Relaxed structures: Pm-3m KMgF3(100) on Pbca PdS2(001)

2 cells of KMgF3(100) on 1 of PdS2(001), with [01-1] along [100]; the film is strained by −0.5% and −1.9% in the plane and +0.9% along its normal. The learned potential PET-MAD placed the film on the substrate, for up to three pairs of terminations. DFT then relaxed up to 6 Å on each side of the interface, with the rest of the substrate held and the rest of the film rigid, and the same atoms of each slab alone.

The interface (30 F, 10 K, 10 Mg, 12 Pd and 24 S atoms), relaxed in r2SCAN+rVV10:
86
Lattice="5.4799 0 0 0 5.5589 0 0 0 53.76" pbc="T T F"
S 3.313 2.149 6.57
S 4.91 4.926 6.571
Pd 5.473 2.764 7.22
Pd 2.749 5.544 7.216
S 0.579 0.596 7.803
S 2.164 3.379 7.802
S 3.317 0.614 10.312
S 4.904 3.392 10.313
Pd 0 0 10.92
Pd 2.74 2.779 10.92
S 0.574 2.168 11.537
S 2.166 4.947 11.537
S 3.314 2.168 14.074
S 4.906 4.947 14.074
Pd 2.74 0 14.691
Pd 0 2.779 14.691
S 0.574 0.612 15.308
S 2.166 3.391 15.308
S 3.314 0.612 17.845
S 4.906 3.391 17.845
Pd 0 0 18.462
Pd 2.74 2.779 18.462
S 0.574 2.168 19.079
S 2.166 4.947 19.079
S 3.314 2.168 21.617
S 4.906 4.947 21.617
Pd 2.74 0.002 22.236
Pd 5.479 2.781 22.236
S 0.576 0.616 22.854
S 2.164 3.396 22.854
S 3.316 0.692 25.375
S 4.89 3.47 25.374
Pd 5.474 0.07 25.992
Pd 2.731 2.85 25.992
S 0.565 2.233 26.601
S 2.16 5.013 26.601
F 4.102 1.142 29.128
F 4.098 3.921 29.128
F 1.368 1.15 29.239
F 1.352 3.93 29.239
Mg 5.459 2.536 29.28
Mg 2.741 5.316 29.28
K 2.724 2.537 31.187
F 5.436 2.535 31.235
F 2.763 5.315 31.235
K 5.476 5.316 31.187
F 1.359 1.147 33.211
F 4.099 1.148 33.231
Mg 5.467 2.537 33.233
F 1.36 3.926 33.21
F 4.1 3.927 33.231
Mg 2.732 5.316 33.233
K 2.73 2.537 35.226
F 5.47 2.537 35.226
F 2.73 5.316 35.226
K 5.47 5.316 35.226
F 1.359 1.147 37.219
F 4.099 1.147 37.219
Mg 5.47 2.537 37.219
F 1.359 3.926 37.219
F 4.099 3.926 37.219
Mg 2.73 5.316 37.219
K 2.73 2.537 39.212
F 5.47 2.537 39.212
F 2.73 5.316 39.212
K 5.47 5.316 39.212
F 1.359 1.147 41.205
F 4.099 1.147 41.205
Mg 5.47 2.537 41.205
F 1.359 3.926 41.205
F 4.099 3.926 41.205
Mg 2.73 5.316 41.205
K 2.727 2.535 43.195
F 5.468 2.538 43.203
F 2.728 5.317 43.203
K 5.467 5.315 43.195
F 1.359 1.148 45.195
F 4.099 1.147 45.194
Mg 5.468 2.538 45.209
F 1.359 3.927 45.194
F 4.099 3.928 45.195
Mg 2.728 5.317 45.209
K 2.73 2.539 47.14
K 5.47 5.319 47.14
F 5.467 2.538 47.202
F 2.727 5.318 47.202

The strained slab of Pm-3m KMgF3(100) alone (30 F, 10 K and 10 Mg atoms), relaxed in r2SCAN+rVV10:
50
Lattice="5.4799 0 0 0 5.5589 0 0 0 32" pbc="T T F"
F 1.36 1.158 6.986
F 4.097 1.156 6.986
F 1.355 3.938 6.987
F 4.094 3.933 6.984
Mg 5.467 2.547 7.103
Mg 2.728 5.325 7.104
K 2.725 2.545 8.991
K 5.469 5.328 8.999
F 5.464 2.545 9.052
F 2.73 5.323 9.052
F 1.356 1.151 11.037
F 4.096 1.156 11.04
Mg 5.468 2.544 11.048
F 1.359 3.933 11.037
F 4.099 3.935 11.04
Mg 2.728 5.323 11.049
K 2.728 2.544 13.04
F 5.468 2.544 13.04
F 2.728 5.323 13.04
K 5.468 5.323 13.04
F 1.358 1.154 15.033
F 4.098 1.154 15.033
Mg 5.468 2.544 15.033
F 1.358 3.934 15.033
F 4.098 3.934 15.033
Mg 2.728 5.323 15.033
K 2.728 2.544 17.026
F 5.468 2.544 17.026
F 2.728 5.323 17.026
K 5.468 5.323 17.026
F 1.358 1.154 19.019
F 4.098 1.154 19.019
Mg 5.468 2.544 19.019
F 1.358 3.934 19.019
F 4.098 3.934 19.019
Mg 2.728 5.323 19.019
K 2.725 2.542 21.009
F 5.466 2.545 21.017
F 2.726 5.324 21.017
K 5.465 5.322 21.009
F 1.357 1.155 23.009
F 4.097 1.154 23.008
Mg 5.466 2.545 23.022
F 1.357 3.934 23.008
F 4.097 3.935 23.009
Mg 2.726 5.324 23.022
K 2.728 2.546 24.954
F 5.465 2.545 25.016
F 2.725 5.325 25.016
K 5.468 5.325 24.954

The interface (30 F, 10 K, 10 Mg, 12 Pd and 24 S atoms), relaxed in r2SCAN+rVV10:
86
Lattice="5.4799 0 0 0 5.5589 0 0 0 56" pbc="T T F"
S 3.313 2.149 7.573
S 4.91 4.926 7.574
Pd 5.473 2.764 8.223
Pd 2.749 5.544 8.219
S 0.579 0.596 8.806
S 2.164 3.379 8.805
S 3.317 0.614 11.316
S 4.904 3.392 11.316
Pd 0 0 11.923
Pd 2.74 2.779 11.923
S 0.574 2.168 12.54
S 2.166 4.947 12.54
S 3.314 2.168 15.077
S 4.906 4.947 15.077
Pd 2.74 0 15.694
Pd 0 2.779 15.694
S 0.574 0.612 16.311
S 2.166 3.391 16.311
S 3.314 0.612 18.849
S 4.906 3.391 18.849
Pd 0 0 19.465
Pd 2.74 2.779 19.465
S 0.574 2.168 20.082
S 2.166 4.947 20.082
S 3.314 2.168 22.62
S 4.906 4.947 22.62
Pd 2.742 0.002 23.242
Pd 5.478 2.782 23.242
S 0.577 0.616 23.857
S 2.164 3.395 23.858
S 3.334 0.655 26.366
S 4.919 3.432 26.361
Pd 0.027 0.042 26.955
Pd 2.742 2.819 26.955
S 0.581 2.204 27.618
S 2.179 4.977 27.589
F 1.258 0.976 30.385
K 3.992 0.972 30.404
F 3.996 3.748 30.381
K 1.248 3.753 30.504
Mg 1.256 0.974 32.371
F 2.627 2.362 32.396
F 5.365 2.361 32.397
Mg 3.995 3.752 32.366
F 2.627 5.144 32.395
F 5.364 5.144 32.393
F 1.256 0.973 34.384
K 3.997 0.974 34.384
K 1.257 3.752 34.391
F 3.997 3.753 34.382
Mg 1.256 0.973 36.382
F 2.626 2.363 36.382
F 5.366 2.363 36.382
Mg 3.996 3.753 36.382
F 2.626 5.143 36.382
F 5.366 5.143 36.382
F 1.256 0.973 38.375
K 3.996 0.973 38.375
K 1.256 3.753 38.375
F 3.996 3.753 38.375
Mg 1.256 0.973 40.368
F 2.626 2.363 40.368
F 5.366 2.363 40.368
Mg 3.996 3.753 40.368
F 2.626 5.143 40.368
F 5.366 5.143 40.368
F 1.256 0.973 42.361
K 3.996 0.973 42.361
K 1.256 3.753 42.361
F 3.996 3.753 42.361
Mg 1.258 0.974 44.353
F 2.626 2.364 44.361
F 5.366 2.361 44.363
Mg 3.998 3.753 44.353
F 2.626 5.141 44.363
F 5.366 5.143 44.361
F 1.256 0.974 46.347
F 3.996 3.753 46.347
K 3.996 0.974 46.403
K 1.256 3.754 46.403
Mg 1.254 0.974 48.295
Mg 3.994 3.754 48.295
F 2.624 2.364 48.412
F 5.363 2.363 48.413
F 2.623 5.142 48.413
F 5.364 5.144 48.412

The strained slab of Pm-3m KMgF3(100) alone (30 F, 10 K and 10 Mg atoms), relaxed in r2SCAN+rVV10:
50
Lattice="5.4799 0 0 0 5.5589 0 0 0 32" pbc="T T F"
F 1.262 0.977 6.986
K 4.002 0.977 7.047
K 1.262 3.757 7.047
F 4.002 3.756 6.986
Mg 1.262 0.976 8.972
F 2.632 2.366 8.993
F 5.372 2.366 8.993
Mg 4.002 3.756 8.972
F 2.632 5.145 8.993
F 5.372 5.146 8.993
F 1.262 0.976 10.983
K 4.002 0.976 10.991
K 1.262 3.756 10.991
F 4.002 3.756 10.983
Mg 1.262 0.976 12.983
F 2.632 2.366 12.983
F 5.372 2.366 12.983
Mg 4.002 3.755 12.983
F 2.632 5.145 12.983
F 5.372 5.145 12.983
F 1.262 0.976 14.976
K 4.002 0.976 14.976
K 1.262 3.755 14.976
F 4.002 3.755 14.976
Mg 1.262 0.976 16.969
F 2.632 2.366 16.969
F 5.372 2.366 16.969
Mg 4.002 3.755 16.969
F 2.632 5.145 16.969
F 5.372 5.145 16.969
F 1.262 0.976 18.962
K 4.002 0.976 18.962
K 1.262 3.755 18.962
F 4.002 3.755 18.962
Mg 1.264 0.976 20.954
F 2.632 2.366 20.963
F 5.372 2.364 20.965
Mg 4.004 3.756 20.954
F 2.632 5.143 20.965
F 5.372 5.146 20.963
F 1.262 0.976 22.948
F 4.002 3.756 22.948
K 4.002 0.977 23.004
K 1.262 3.756 23.004
Mg 1.261 0.977 24.897
Mg 4.001 3.756 24.897
F 2.63 2.367 25.013
F 5.369 2.365 25.015
F 2.629 5.145 25.015
F 5.37 5.146 25.013
